Relaxed point defects in SrNb4O6 (P4/mmm)

Each is one defect in a periodic cell, named by the atoms that it adds and removes. Nearby atoms may have rearranged, and its site needn't be the most stable one. Unless it was free, the lattice is the bulk crystal's, which may come from another functional.

One interstitial Mg atom (MgNb40O60Sr10), relaxed in r2SCAN with the lattice free:
111
Lattice="8.3636 -4.1818 0 4.1818 8.3636 0 0 0 16.282" pbc="T T T"
O 6.273 -2.081 1.917
O 2.104 2.091 1.917
O 6.274 2.09 1.924
O 10.445 2.089 1.917
O 6.275 6.26 1.917
Sr 0.002 -0.001 2.003
Sr 4.189 0.004 2.012
Sr 8.36 0.004 2.012
Sr 4.189 4.175 2.012
Sr 8.36 4.175 2.012
O 8.366 -2.091 3.825
O 2.093 -0.002 3.825
O 10.455 4.181 3.825
O 4.183 6.271 3.825
O 4.183 -2.092 3.851
O 6.271 0.001 3.855
O 4.186 2.093 3.855
O 8.363 2.087 3.855
O 2.093 4.181 3.851
O 6.277 4.178 3.855
Nb 6.271 -2.086 4.021
Nb 2.099 2.093 4.021
Nb 6.274 2.09 4.033
Nb 10.45 2.086 4.021
Nb 6.278 6.265 4.021
Nb 8.363 -2.052 5.921
Nb 2.133 0.001 5.921
Nb 10.416 4.178 5.921
Nb 4.186 6.231 5.921
Nb 4.183 -2.092 5.974
Nb 6.272 -0.001 5.977
Nb 4.184 2.092 5.977
Nb 8.365 2.088 5.977
Nb 2.093 4.181 5.974
Nb 6.276 4.18 5.977
O 0.002 -0.001 6.136
O 4.186 0 6.086
O 8.364 0.001 6.086
O 4.184 4.178 6.086
O 8.363 4.18 6.086
O 8.37 -2.177 8.129
O 4.183 -2.092 8.129
Nb 6.233 -2.036 8.129
Mg 0.002 -0.001 8.129
O 2.008 -0.006 8.129
O 6.282 0.01 8.129
Nb 10.4 2.049 8.129
Nb 2.148 2.131 8.129
O 4.195 2.082 8.129
Nb 6.274 2.09 8.129
O 8.354 2.097 8.129
O 2.093 4.181 8.129
O 6.267 4.169 8.129
O 10.541 4.185 8.129
Nb 6.315 6.216 8.129
O 4.179 6.356 8.129
O 0.002 -0.001 10.123
O 4.186 0 10.172
O 8.364 0.001 10.172
O 4.184 4.178 10.172
O 8.363 4.18 10.172
Nb 4.183 -2.092 10.284
Nb 8.363 -2.052 10.337
Nb 2.133 0.001 10.337
Nb 6.272 -0.001 10.281
Nb 4.184 2.092 10.281
Nb 8.365 2.088 10.281
Nb 2.093 4.181 10.284
Nb 6.276 4.18 10.281
Nb 10.416 4.178 10.337
Nb 4.186 6.231 10.337
Nb 6.271 -2.086 12.237
Nb 2.099 2.093 12.237
Nb 6.274 2.09 12.226
Nb 10.45 2.086 12.237
Nb 6.278 6.265 12.237
O 4.183 -2.092 12.407
O 8.366 -2.091 12.434
O 2.093 -0.002 12.434
O 6.271 0.001 12.404
O 4.186 2.093 12.404
O 8.363 2.087 12.404
O 2.093 4.181 12.407
O 6.277 4.178 12.404
O 10.455 4.181 12.434
O 4.183 6.271 12.434
Sr 4.189 0.004 14.246
Sr 8.36 0.004 14.246
Sr 4.189 4.175 14.246
Sr 8.36 4.175 14.246
O 6.273 -2.081 14.341
Sr 0.002 -0.001 14.256
O 2.104 2.091 14.341
O 6.274 2.09 14.335
O 10.445 2.089 14.341
O 6.275 6.26 14.341
O 4.183 -2.092 16.27
Nb 6.272 -2.092 16.27
O 8.367 -2.093 16.27
O 2.092 -0.003 16.27
O 6.274 0.002 16.27
Nb 2.093 2.092 16.27
O 4.187 2.09 16.27
Nb 6.274 2.09 16.27
O 8.362 2.09 16.27
Nb 10.456 2.087 16.27
O 2.093 4.181 16.27
O 6.274 4.177 16.27
O 10.457 4.182 16.27
O 4.182 6.272 16.27
Nb 6.277 6.271 16.27
